Relaxed point defects in Nd8P4S3 (C2/m)

Each is one defect in a periodic cell, named by the atoms that it adds and removes. Nearby atoms may have rearranged, and its site needn't be the most stable one. Unless it was free, the lattice is the bulk crystal's, which may come from another functional.

One Nd vacancy (Nd31P16S12), relaxed in r2SCAN+rVV10:
59
Lattice="0 -11.6008 0 -11.5772 5.8004 5.801 -23.1676 23.2015 -0.007" pbc="T T T"
P -5.785 -5.8 0.007
Nd -2.913 -5.8 0.014
Nd -5.79 -2.94 -0.001
P -2.891 -2.896 -0.001
P -11.584 0 0.015
Nd -8.704 0 0.017
Nd -2.846 0 -0.001
Nd -5.79 2.94 -0.001
P -2.891 2.896 -0.001
P -17.378 5.8 -0.001
P -20.276 8.706 -0.002
Nd -20.324 11.601 0.03
Nd -23.168 14.427 0.019
P -20.276 14.496 -0.002
Nd -23.168 20.375 0.019
Nd -17.348 5.8 2.846
S -5.785 -8.701 2.899
S -8.678 -5.8 2.901
Nd -5.773 -5.8 2.853
S -11.58 -2.899 2.905
Nd -8.69 -2.875 2.893
S -5.785 -2.9 2.899
S -14.467 0 2.905
Nd -11.562 0 2.863
P -8.695 0 2.904
Nd -14.471 2.933 2.888
S -11.58 2.899 2.905
Nd -8.69 2.875 2.893
P -14.48 5.8 2.891
Nd -11.599 5.8 2.883
S -17.375 8.701 2.895
Nd -14.471 8.667 2.888
Nd -20.288 8.756 2.898
P -20.233 11.601 2.899
Nd -17.377 11.601 2.948
Nd -20.288 14.445 2.898
Nd -26.039 14.503 2.893
S -23.164 14.534 2.901
S -17.375 14.501 2.895
P -26.058 17.401 2.895
S -20.273 17.401 2.895
Nd -26.039 20.3 2.893
S -23.164 20.268 2.901
Nd -28.993 23.202 2.942
S -26.114 23.202 2.891
Nd -23.186 17.401 2.955
P -11.577 5.8 5.7
P -26.047 8.707 5.787
Nd -23.159 8.658 5.768
P -20.272 8.707 5.791
Nd -26.088 11.601 5.771
Nd -20.233 11.601 5.753
Nd -28.951 14.459 5.794
P -26.047 14.495 5.787
Nd -23.159 14.544 5.768
P -20.272 14.495 5.791
Nd -26.041 17.401 5.791
Nd -28.951 20.343 5.794
Nd -31.828 23.202 5.78

One S vacancy (Nd32P16S11), relaxed in r2SCAN+rVV10:
59
Lattice="0 -11.6008 0 -11.5772 5.8004 5.801 -23.1676 23.2015 -0.007" pbc="T T T"
Nd -0.005 -8.746 0.002
Nd -2.915 -5.8 0.003
Nd -5.787 -2.938 0.001
P -2.897 -2.889 0.007
Nd -0.005 -2.855 0.002
P -11.583 0 -0.003
Nd -8.707 0 0.008
P 0 0 0.001
P -8.688 2.9 -0.003
Nd -5.787 2.938 0.001
P -2.897 2.889 0.007
Nd -14.487 5.8 0.04
P -5.793 5.8 -0.002
P -8.688 8.701 -0.003
Nd -20.29 11.601 0.002
P -20.272 14.501 -0.006
P -17.376 17.401 -0.006
P -20.272 20.301 -0.006
Nd -5.777 -5.8 2.845
Nd -11.556 0 2.84
Nd -17.36 5.8 2.844
S -11.581 -2.898 2.9
Nd -8.681 -2.88 2.901
S -5.787 -2.896 2.9
P -8.668 0 2.906
Nd -14.476 2.915 2.898
S -11.581 2.898 2.9
Nd -8.681 2.88 2.901
S -5.787 2.896 2.9
S -20.266 5.8 2.902
P -14.476 5.8 2.898
S -8.687 5.8 2.894
S -23.166 8.705 2.896
Nd -20.272 8.721 2.895
S -17.372 8.703 2.896
Nd -14.476 8.685 2.898
Nd -23.118 11.601 2.852
P -20.285 11.601 2.89
S -14.476 11.601 2.898
S -23.166 14.496 2.896
Nd -20.272 14.48 2.895
S -17.372 14.499 2.896
Nd -26.06 14.57 2.894
P -26.06 17.401 2.894
Nd -26.06 20.232 2.894
Nd -29.003 23.202 2.937
Nd -11.593 5.8 2.952
Nd -17.397 11.601 2.955
Nd -23.176 17.401 2.951
Nd -14.466 5.8 5.756
P -26.056 8.712 5.789
Nd -23.166 8.663 5.795
Nd -20.246 11.601 5.788
Nd -28.948 14.455 5.793
P -26.056 14.489 5.789
Nd -23.166 14.538 5.795
Nd -26.038 17.401 5.793
Nd -28.948 20.347 5.793
Nd -31.83 23.202 5.787
